Relaxed structures: Fm-3m Na2Se(111) on R-3m Ba3As2O8(0001)

4 cells of Na2Se(111) on 3 of Ba3As2O8(0001), with [1-10] along [10-10]; the film is strained by +4.6% and +4.6% in the plane and −2.6% along its normal. The learned potential PET-MAD placed the film on the substrate, for up to three pairs of terminations. DFT then relaxed up to 6 Å on each side of the interface, with the rest of the substrate held and the rest of the film rigid, and the same atoms of each slab alone.

The interface (18 As, 27 Ba, 40 Na, 72 O and 20 Se atoms), relaxed in r2SCAN+rVV10:
177
Lattice="0 9.9625 0 -8.6278 -4.9813 0 0 0 51.2" pbc="T T F"
Ba -5.747 -0.002 6.5
Ba -8.623 4.979 6.5
Ba -2.872 4.979 6.5
O -7.117 -2.513 6.938
O -2.89 0.076 6.928
O -7.248 2.444 6.935
O -1.496 2.444 6.935
O -4.241 2.469 6.938
O -5.766 5.057 6.928
O -0.015 5.057 6.928
O -4.372 7.425 6.935
O -1.365 7.45 6.938
As -2.875 1.66 7.528
As -5.751 6.641 7.528
As 0.001 6.641 7.528
Ba -8.626 -1.656 9.015
Ba -2.874 -1.656 9.015
O -5.752 -0.003 8.957
Ba -5.75 3.325 9.015
O -2.876 4.978 8.957
O 0 9.959 8.957
O -2.876 1.651 9.224
O -5.752 6.632 9.224
O 0 6.632 9.224
As -5.752 0 10.649
As 0 0 10.649
As -2.876 4.981 10.649
O -7.14 -0.802 11.206
O -4.364 -0.801 11.206
O -1.388 -0.801 11.206
O -5.752 1.603 11.206
O 0 1.603 11.206
O -7.24 4.18 11.206
O -4.264 4.18 11.206
O -1.488 4.18 11.206
O -2.876 6.584 11.206
Ba -5.752 -3.321 11.774
Ba -2.876 1.66 11.774
Ba 0 6.642 11.774
Ba -2.876 -1.66 13.42
Ba -5.752 3.321 13.42
Ba 0 3.321 13.42
O -7.24 -4.18 13.989
O -5.752 -1.603 13.989
O -7.14 0.801 13.989
O -4.364 0.802 13.989
O -1.388 0.801 13.989
O -2.876 3.378 13.989
O -4.264 5.783 13.989
O -1.488 5.783 13.989
O 0 8.36 13.989
As -5.752 0 14.568
As 0 0 14.568
As -2.876 4.981 14.568
O -2.876 -1.66 15.999
O -5.752 3.321 15.999
O 0 3.321 15.999
Ba -5.752 -3.321 16.131
Ba -2.876 1.66 16.131
Ba 0 6.642 16.131
O -5.752 0 16.263
O 0 0 16.263
O -2.876 4.981 16.263
As -2.876 -1.66 17.694
As -5.752 3.321 17.694
As 0 3.321 17.694
O -7.24 -2.462 18.273
O -4.264 -2.462 18.273
O -2.876 -0.057 18.273
O -7.14 2.519 18.273
O -4.364 2.519 18.273
O -1.388 2.519 18.273
O -5.752 4.924 18.273
O 0 4.924 18.273
O -1.488 7.501 18.273
Ba -5.752 0 18.842
Ba 0 0 18.842
Ba -2.876 4.981 18.842
Ba -5.752 -3.321 20.488
Ba -2.876 1.66 20.488
Ba 0 6.642 20.488
O -7.245 -0.86 21.038
O -7.136 4.119 21.036
O -2.875 6.705 21.035
O -8.623 -3.255 21.082
O -4.26 -0.867 21.081
O -5.758 1.727 21.068
O -4.373 4.122 21.081
O -1.377 4.123 21.071
O -1.493 9.094 21.068
As -8.619 -1.654 21.641
As -5.762 3.325 21.638
As -2.875 8.291 21.638
O -2.879 1.657 23.032
O -5.748 6.639 23.083
O 0 6.644 23.113
Ba -5.785 -0.001 23.193
Ba -8.608 4.953 23.193
Ba -2.863 5.016 23.194
O -8.581 -1.616 23.327
O -5.815 3.337 23.324
O -2.86 8.238 23.324
As -2.876 1.661 24.718
As -5.752 -3.32 24.768
As 0 6.642 24.799
O -4.258 0.855 25.27
O -1.486 0.867 25.266
O -2.884 3.263 25.264
O -7.153 -4.072 25.354
O -5.704 -1.731 25.354
O -7.22 0.933 25.405
O -4.4 5.807 25.358
O -1.335 5.788 25.405
O -0.072 8.225 25.407
Ba -2.885 -1.651 25.905
Ba -5.738 3.327 25.906
Ba -0.005 3.308 25.912
Na -5.604 0 26.883
Na -0.073 0.133 26.888
Na -2.953 4.851 26.896
Na -8.617 1.674 28.363
Se -2.857 1.687 28.533
Se -7.369 -0.817 28.827
Se -7.085 4.003 28.825
Se -2.771 6.82 28.825
Na -5.742 -3.304 29.506
Na -1.548 -0.634 29.747
Na -5.522 1.695 29.745
Na -1.518 3.981 29.75
Na -7.178 -0.821 31.677
Na -2.861 1.682 31.653
Na -7.167 4.174 31.676
Na -2.873 6.669 31.677
Se -5.739 -3.3 32.59
Se -1.425 -0.809 32.59
Se -5.739 1.681 32.59
Se -1.425 4.172 32.59
Na -8.614 -3.301 33.499
Na -4.3 -0.811 33.499
Na -8.614 1.68 33.499
Na -4.3 4.17 33.499
Na -5.736 -3.302 35.469
Na -1.422 -0.812 35.469
Na -5.736 1.679 35.469
Na -1.422 4.17 35.469
Se -8.615 -3.3 36.379
Se -4.301 -0.809 36.379
Se -8.615 1.681 36.379
Se -4.301 4.172 36.379
Na -7.176 -0.811 37.287
Na -2.862 1.68 37.287
Na -7.176 4.17 37.287
Na -2.862 6.661 37.287
Na -8.612 -3.302 39.258
Na -4.298 -0.812 39.258
Na -8.612 1.679 39.258
Na -4.298 4.17 39.258
Se -7.177 -0.809 40.167
Se -2.863 1.681 40.167
Se -7.177 4.172 40.167
Se -2.863 6.663 40.167
Na -5.74 -3.303 41.076
Na -1.426 -0.812 41.076
Na -5.74 1.679 41.076
Na -1.426 4.169 41.076
Na -7.169 -0.808 43.029
Na -2.855 1.682 43.029
Na -7.169 4.173 43.029
Na -2.855 6.664 43.029
Se -5.734 -3.3 43.976
Se -1.42 -0.81 43.976
Se -5.734 1.681 43.976
Se -1.42 4.172 43.976
Na -8.611 -3.298 44.722
Na -4.298 -0.807 44.722
Na -8.611 1.683 44.722
Na -4.298 4.174 44.722

The strained slab of Fm-3m Na2Se(111) alone (40 Na and 20 Se atoms), relaxed in r2SCAN+rVV10:
60
Lattice="0 9.9625 0 -8.6278 -4.9813 0 0 0 30.24" pbc="T T F"
Na -8.612 -3.296 6.775
Na -4.298 -0.805 6.775
Na -8.612 1.686 6.775
Na -4.298 4.176 6.775
Se -7.172 -0.806 7.524
Se -2.858 1.685 7.524
Se -7.172 4.176 7.524
Se -2.858 6.666 7.524
Na -5.737 -3.297 8.47
Na -1.423 -0.806 8.47
Na -5.737 1.685 8.47
Na -1.423 4.175 8.47
Na -7.176 -0.805 10.423
Na -2.862 1.685 10.423
Na -7.176 4.176 10.423
Na -2.862 6.667 10.423
Se -5.737 -3.295 11.334
Se -1.423 -0.804 11.334
Se -5.737 1.687 11.334
Se -1.423 4.177 11.334
Na -8.612 -3.296 12.243
Na -4.298 -0.805 12.243
Na -8.612 1.685 12.243
Na -4.298 4.176 12.243
Na -5.735 -3.297 14.213
Na -1.421 -0.806 14.213
Na -5.735 1.684 14.213
Na -1.421 4.175 14.213
Se -8.613 -3.295 15.122
Se -4.299 -0.804 15.122
Se -8.613 1.687 15.122
Se -4.299 4.177 15.122
Na -7.174 -0.806 16.031
Na -2.86 1.685 16.031
Na -7.174 4.176 16.031
Na -2.86 6.666 16.031
Na -8.611 -3.297 18.002
Na -4.297 -0.806 18.002
Na -8.611 1.684 18.002
Na -4.297 4.175 18.002
Se -7.175 -0.804 18.911
Se -2.861 1.687 18.911
Se -7.175 4.177 18.911
Se -2.861 6.668 18.911
Na -5.739 -3.297 19.82
Na -1.425 -0.806 19.82
Na -5.739 1.684 19.82
Na -1.425 4.175 19.82
Na -7.168 -0.803 21.772
Na -2.854 1.688 21.772
Na -7.168 4.178 21.772
Na -2.854 6.669 21.772
Se -5.733 -3.295 22.72
Se -1.419 -0.804 22.72
Se -5.733 1.686 22.72
Se -1.419 4.177 22.72
Na -8.61 -3.292 23.465
Na -4.296 -0.802 23.465
Na -8.61 1.689 23.465
Na -4.296 4.18 23.465
